Relaxed structures from a DFT study of SiClI2 adsorbed on Si-terminated TaSi2(10-12)

They can include metastable forms and reference structures, such as a clean host or a free molecule. Learned potentials proposed many of the starting structures, and made any amorphous part.

A slab (ClI2Si61Ta27), relaxed in rev-vdW-DF2 with the first 45 atoms held:
91
Lattice="14.3049 0 0 -4.6427 10.6756 0 0 0 25" pbc="T T F"
Si 10.787 1.638 6
Si 6.519 2.264 6.038
Si -0.298 5.197 6
Si 9.74 5.822 6.038
Si 2.923 8.755 6
Si -1.344 9.381 6.038
Si 13.721 0.529 6.488
Si 2.636 4.087 6.488
Si 5.857 7.646 6.488
Ta 8.317 0.564 6.88
Si 4.068 1.101 6.86
Ta 11.538 4.123 6.88
Si 7.289 4.66 6.86
Ta 0.454 7.681 6.88
Si 10.509 8.218 6.86
Ta 0.257 3.004 7.31
Ta 3.478 6.563 7.31
Ta 6.698 10.121 7.31
Ta 1.67 0.107 7.74
Ta 4.891 3.665 7.74
Ta 8.112 7.224 7.74
Si 9.069 3.049 7.759
Si -2.015 6.607 7.759
Si 1.205 10.166 7.759
Si 12.182 1.921 8.132
Si 1.098 5.48 8.132
Si 4.319 9.038 8.132
Si 6.761 2.045 8.581
Si 2.493 2.671 8.62
Si 9.981 5.604 8.581
Si 5.714 6.229 8.62
Si -1.103 9.162 8.581
Si 8.935 9.788 8.62
Si 9.695 0.936 9.069
Si -1.389 4.494 9.069
Si 1.831 8.053 9.069
Si 0.042 1.508 9.442
Si 3.263 5.067 9.442
Si 6.483 8.625 9.442
Ta 4.291 0.971 9.461
Ta 7.512 4.53 9.461
Ta 10.733 8.088 9.461
Ta 10.536 3.411 9.891
Ta -0.548 6.97 9.891
Ta 2.672 10.528 9.891
Ta 11.95 0.513 10.302
Si 5.073 3.451 10.337
Ta 0.855 4.078 10.295
Si 8.265 6.999 10.312
Ta 4.088 7.627 10.307
Si -2.823 10.553 10.315
Si 8.171 2.341 10.717
Si 11.39 5.885 10.693
Si 0.315 9.448 10.702
Si 2.674 2.437 11.185
Si 12.778 3.081 11.166
Si 1.685 6.639 11.177
Si 4.918 10.196 11.165
Si 5.924 5.998 11.259
Si 9.147 9.576 11.264
Si 5.653 1.38 11.733
Si 8.859 4.92 11.711
Si -2.218 8.475 11.716
Ta 0.283 1.407 12.022
Ta 3.483 4.957 12.016
Ta 6.732 8.518 12.025
Si 10.417 1.909 12.193
Si -0.687 5.475 12.202
Si 2.542 9.013 12.197
Ta 3.322 0.236 12.398
Ta 9.764 7.348 12.391
Ta 6.528 3.802 12.503
Ta 11.132 4.47 12.835
Ta 0.042 8.01 12.832
Si 12.217 0.265 12.943
Ta 7.94 0.89 12.863
Si 1.127 3.801 12.934
Si 4.332 7.326 12.963
Si 4.012 2.681 13.205
Si 7.381 6.264 13.236
Si -3.704 9.778 13.25
Si 4.877 9.671 13.542
Si 12.776 2.655 13.57
Si 8.927 3.309 13.593
Si 1.638 6.162 13.584
Si -2.222 6.869 13.619
Si 0.982 10.367 13.562
Si 7.659 1.188 15.395
I 5.975 3.302 15.518
Cl 9.162 1.804 16.73
I 1.811 10.112 16.785

A slab (ClI2Si61Ta27), relaxed in rev-vdW-DF2 with the first 45 atoms held:
91
Lattice="14.3049 0 0 -4.6427 10.6756 0 0 0 25" pbc="T T F"
Si 10.787 1.638 6
Si 6.519 2.264 6.038
Si -0.298 5.197 6
Si 9.74 5.822 6.038
Si 2.923 8.755 6
Si -1.344 9.381 6.038
Si 13.721 0.529 6.488
Si 2.636 4.087 6.488
Si 5.857 7.646 6.488
Ta 8.317 0.564 6.88
Si 4.068 1.101 6.86
Ta 11.538 4.123 6.88
Si 7.289 4.66 6.86
Ta 0.454 7.681 6.88
Si 10.509 8.218 6.86
Ta 0.257 3.004 7.31
Ta 3.478 6.563 7.31
Ta 6.698 10.121 7.31
Ta 1.67 0.107 7.74
Ta 4.891 3.665 7.74
Ta 8.112 7.224 7.74
Si 9.069 3.049 7.759
Si -2.015 6.607 7.759
Si 1.205 10.166 7.759
Si 12.182 1.921 8.132
Si 1.098 5.48 8.132
Si 4.319 9.038 8.132
Si 6.761 2.045 8.581
Si 2.493 2.671 8.62
Si 9.981 5.604 8.581
Si 5.714 6.229 8.62
Si -1.103 9.162 8.581
Si 8.935 9.788 8.62
Si 9.695 0.936 9.069
Si -1.389 4.494 9.069
Si 1.831 8.053 9.069
Si 0.042 1.508 9.442
Si 3.263 5.067 9.442
Si 6.483 8.625 9.442
Ta 4.291 0.971 9.461
Ta 7.512 4.53 9.461
Ta 10.733 8.088 9.461
Ta 10.536 3.411 9.891
Ta -0.548 6.97 9.891
Ta 2.672 10.528 9.891
Ta 11.953 0.51 10.307
Si 5.039 3.436 10.314
Ta 0.865 4.071 10.302
Si 8.294 7.011 10.337
Ta 4.076 7.637 10.294
Si -2.82 10.558 10.312
Si 8.177 2.328 10.699
Si 11.392 5.901 10.723
Si 0.307 9.443 10.692
Si 12.782 3.08 11.166
Si 5.892 5.996 11.183
Si 1.693 6.638 11.166
Si 4.906 10.197 11.174
Si 2.706 2.459 11.264
Si 9.147 9.555 11.261
Si 5.645 1.359 11.719
Si 8.874 4.939 11.735
Si -2.226 8.477 11.707
Ta 0.292 1.401 12.025
Ta 3.503 4.966 12.022
Ta 6.703 8.515 12.017
Si 10.409 1.893 12.19
Si -0.669 5.467 12.197
Si 2.534 9.036 12.202
Ta 3.323 0.23 12.393
Ta 6.538 3.795 12.395
Ta 9.752 7.359 12.511
Ta 7.908 0.896 12.837
Ta 0.049 8.032 12.83
Si 1.131 3.825 12.944
Ta 11.157 4.441 12.867
Si 4.342 7.365 12.933
Si 12.2 0.204 12.961
Si 7.232 6.24 13.206
Si -3.697 9.82 13.239
Si 4.155 2.663 13.251
Si 12.74 2.55 13.544
Si 8.843 3.252 13.543
Si 1.695 6.217 13.571
Si -2.156 6.873 13.595
Si 4.867 9.729 13.581
Si 1 10.426 13.62
Si 10.904 4.744 15.406
I 9.164 6.84 15.508
Cl 10.016 3.359 16.718
I -1.525 5.638 16.843

A slab (ClI2Si61Ta27), relaxed in rev-vdW-DF2 with the first 45 atoms held:
91
Lattice="14.3049 0 0 -4.6427 10.6756 0 0 0 25" pbc="T T F"
Si 10.787 1.638 6
Si 6.519 2.264 6.038
Si -0.298 5.197 6
Si 9.74 5.822 6.038
Si 2.923 8.755 6
Si -1.344 9.381 6.038
Si 13.721 0.529 6.488
Si 2.636 4.087 6.488
Si 5.857 7.646 6.488
Ta 8.317 0.564 6.88
Si 4.068 1.101 6.86
Ta 11.538 4.123 6.88
Si 7.289 4.66 6.86
Ta 0.454 7.681 6.88
Si 10.509 8.218 6.86
Ta 0.257 3.004 7.31
Ta 3.478 6.563 7.31
Ta 6.698 10.121 7.31
Ta 1.67 0.107 7.74
Ta 4.891 3.665 7.74
Ta 8.112 7.224 7.74
Si 9.069 3.049 7.759
Si -2.015 6.607 7.759
Si 1.205 10.166 7.759
Si 12.182 1.921 8.132
Si 1.098 5.48 8.132
Si 4.319 9.038 8.132
Si 6.761 2.045 8.581
Si 2.493 2.671 8.62
Si 9.981 5.604 8.581
Si 5.714 6.229 8.62
Si -1.103 9.162 8.581
Si 8.935 9.788 8.62
Si 9.695 0.936 9.069
Si -1.389 4.494 9.069
Si 1.831 8.053 9.069
Si 0.042 1.508 9.442
Si 3.263 5.067 9.442
Si 6.483 8.625 9.442
Ta 4.291 0.971 9.461
Ta 7.512 4.53 9.461
Ta 10.733 8.088 9.461
Ta 10.536 3.411 9.891
Ta -0.548 6.97 9.891
Ta 2.672 10.528 9.891
Ta 11.951 0.512 10.3
Si 5.074 3.451 10.337
Ta 0.856 4.077 10.294
Si 8.264 7 10.312
Ta 4.09 7.625 10.305
Si -2.824 10.552 10.313
Si 8.17 2.344 10.72
Si 11.392 5.885 10.69
Si 0.317 9.448 10.703
Si 2.676 2.437 11.177
Si 12.78 3.079 11.165
Si 1.688 6.637 11.177
Si 4.921 10.19 11.16
Si 5.928 5.996 11.271
Si 9.146 9.575 11.262
Si 5.644 1.386 11.736
Si 8.856 4.924 11.707
Si -2.22 8.474 11.717
Ta 0.283 1.406 12.023
Ta 3.486 4.955 12.021
Ta 6.733 8.517 12.026
Si 10.418 1.907 12.196
Si -0.684 5.477 12.204
Si 2.547 9.015 12.202
Ta 3.319 0.233 12.391
Ta 9.763 7.347 12.39
Ta 6.534 3.796 12.508
Ta 11.138 4.474 12.826
Ta 0.043 8.009 12.831
Si 12.217 0.268 12.941
Ta 7.933 0.896 12.86
Si 1.131 3.803 12.931
Si 4.335 7.341 12.957
Si 3.962 2.676 13.205
Si -3.709 9.777 13.25
Si 7.385 6.251 13.254
Si 4.898 9.703 13.546
Si 12.785 2.663 13.57
Si 8.944 3.32 13.59
Si 1.64 6.165 13.586
Si -2.222 6.869 13.62
Si 0.972 10.366 13.564
Cl 6.03 3.228 15.25
Si 7.409 1.466 15.31
I 1.43 10.545 16.786
I 9.159 2.326 16.921

A slab (ClI2Si61Ta27), relaxed in rev-vdW-DF2 with the first 45 atoms held:
91
Lattice="14.3049 0 0 -4.6427 10.6756 0 0 0 25" pbc="T T F"
Si 10.787 1.638 6
Si 6.519 2.264 6.038
Si -0.298 5.197 6
Si 9.74 5.822 6.038
Si 2.923 8.755 6
Si -1.344 9.381 6.038
Si 13.721 0.529 6.488
Si 2.636 4.087 6.488
Si 5.857 7.646 6.488
Ta 8.317 0.564 6.88
Si 4.068 1.101 6.86
Ta 11.538 4.123 6.88
Si 7.289 4.66 6.86
Ta 0.454 7.681 6.88
Si 10.509 8.218 6.86
Ta 0.257 3.004 7.31
Ta 3.478 6.563 7.31
Ta 6.698 10.121 7.31
Ta 1.67 0.107 7.74
Ta 4.891 3.665 7.74
Ta 8.112 7.224 7.74
Si 9.069 3.049 7.759
Si -2.015 6.607 7.759
Si 1.205 10.166 7.759
Si 12.182 1.921 8.132
Si 1.098 5.48 8.132
Si 4.319 9.038 8.132
Si 6.761 2.045 8.581
Si 2.493 2.671 8.62
Si 9.981 5.604 8.581
Si 5.714 6.229 8.62
Si -1.103 9.162 8.581
Si 8.935 9.788 8.62
Si 9.695 0.936 9.069
Si -1.389 4.494 9.069
Si 1.831 8.053 9.069
Si 0.042 1.508 9.442
Si 3.263 5.067 9.442
Si 6.483 8.625 9.442
Ta 4.291 0.971 9.461
Ta 7.512 4.53 9.461
Ta 10.733 8.088 9.461
Ta 10.536 3.411 9.891
Ta -0.548 6.97 9.891
Ta 2.672 10.528 9.891
Ta 11.949 0.516 10.29
Si 5.044 3.442 10.316
Ta 0.868 4.077 10.302
Si 8.265 7.001 10.31
Ta 4.085 7.631 10.301
Si -2.815 10.569 10.314
Si 8.177 2.325 10.697
Si 11.4 5.901 10.699
Si 0.315 9.444 10.695
Si 12.794 3.099 11.14
Si 1.693 6.643 11.175
Si 4.913 10.194 11.172
Si 2.702 2.464 11.264
Si 5.922 6.017 11.255
Si 9.143 9.578 11.251
Si 5.65 1.363 11.719
Si 8.883 4.928 11.716
Si -2.209 8.495 11.69
Ta 0.278 1.408 12.036
Ta 3.508 4.97 12.028
Ta 6.726 8.518 12.023
Si 10.415 1.898 12.21
Si -0.677 5.491 12.219
Si 2.541 9.044 12.212
Ta 3.327 0.237 12.389
Ta 6.552 3.793 12.388
Ta 9.768 7.36 12.381
Ta 7.919 0.907 12.843
Ta 0.048 8.044 12.837
Si 12.212 0.209 12.905
Si 1.126 3.832 12.948
Ta 11.167 4.473 12.867
Si 4.35 7.374 12.944
Si 4.147 2.668 13.246
Si 7.367 6.221 13.239
Si -3.703 9.778 13.242
Si 12.724 2.537 13.561
Si 8.858 3.285 13.573
Si 1.68 6.214 13.581
Si -2.222 6.909 13.607
Si 4.891 9.747 13.578
Si 1.003 10.434 13.624
Si 11.427 4.451 15.441
I 11.984 1.948 16.242
I -0.871 5.522 16.564
Cl 9.875 4.991 16.742

A slab (ClI2Si61Ta27), relaxed in rev-vdW-DF2 with the first 45 atoms held:
91
Lattice="14.3049 0 0 -4.6427 10.6756 0 0 0 25" pbc="T T F"
Si 10.787 1.638 6
Si 6.519 2.264 6.038
Si -0.298 5.197 6
Si 9.74 5.822 6.038
Si 2.923 8.755 6
Si -1.344 9.381 6.038
Si 13.721 0.529 6.488
Si 2.636 4.087 6.488
Si 5.857 7.646 6.488
Ta 8.317 0.564 6.88
Si 4.068 1.101 6.86
Ta 11.538 4.123 6.88
Si 7.289 4.66 6.86
Ta 0.454 7.681 6.88
Si 10.509 8.218 6.86
Ta 0.257 3.004 7.31
Ta 3.478 6.563 7.31
Ta 6.698 10.121 7.31
Ta 1.67 0.107 7.74
Ta 4.891 3.665 7.74
Ta 8.112 7.224 7.74
Si 9.069 3.049 7.759
Si -2.015 6.607 7.759
Si 1.205 10.166 7.759
Si 12.182 1.921 8.132
Si 1.098 5.48 8.132
Si 4.319 9.038 8.132
Si 6.761 2.045 8.581
Si 2.493 2.671 8.62
Si 9.981 5.604 8.581
Si 5.714 6.229 8.62
Si -1.103 9.162 8.581
Si 8.935 9.788 8.62
Si 9.695 0.936 9.069
Si -1.389 4.494 9.069
Si 1.831 8.053 9.069
Si 0.042 1.508 9.442
Si 3.263 5.067 9.442
Si 6.483 8.625 9.442
Ta 4.291 0.971 9.461
Ta 7.512 4.53 9.461
Ta 10.733 8.088 9.461
Ta 10.536 3.411 9.891
Ta -0.548 6.97 9.891
Ta 2.672 10.528 9.891
Ta 11.948 0.514 10.301
Si 5.049 3.451 10.314
Ta 0.865 4.075 10.291
Si 8.265 7 10.316
Ta 4.089 7.635 10.302
Si -2.819 10.559 10.31
Si 8.179 2.327 10.695
Si 11.398 5.883 10.697
Si 0.316 9.459 10.699
Si 1.71 6.658 11.14
Si 12.776 3.077 11.172
Si 4.914 10.201 11.175
Si 2.702 2.461 11.251
Si 5.923 6.022 11.264
Si 9.143 9.575 11.255
Si 5.655 1.378 11.69
Si 8.871 4.921 11.718
Si -2.201 8.486 11.716
Ta 0.285 1.4 12.023
Ta 3.498 4.967 12.036
Ta 6.728 8.528 12.028
Si 10.404 1.927 12.212
Si -0.67 5.457 12.21
Si 2.544 9.05 12.219
Ta 3.327 0.243 12.381
Ta 6.548 3.795 12.389
Ta 9.773 7.352 12.388
Ta 7.911 0.927 12.837
Ta 11.14 4.466 12.843
Si 12.213 0.257 12.945
Si 1.128 3.768 12.905
Si 4.347 7.391 12.947
Ta 0.083 8.032 12.869
Si 4.16 2.661 13.242
Si 7.368 6.226 13.246
Si -3.717 9.78 13.239
Si 12.755 2.629 13.578
Si 8.867 3.317 13.624
Si 1.639 6.094 13.561
Si -2.227 6.843 13.573
Si 4.901 9.773 13.581
Si 0.999 10.468 13.607
Si 0.346 8.014 15.442
I 0.903 5.508 16.242
I 2.354 9.084 16.564
Cl -1.203 8.557 16.744
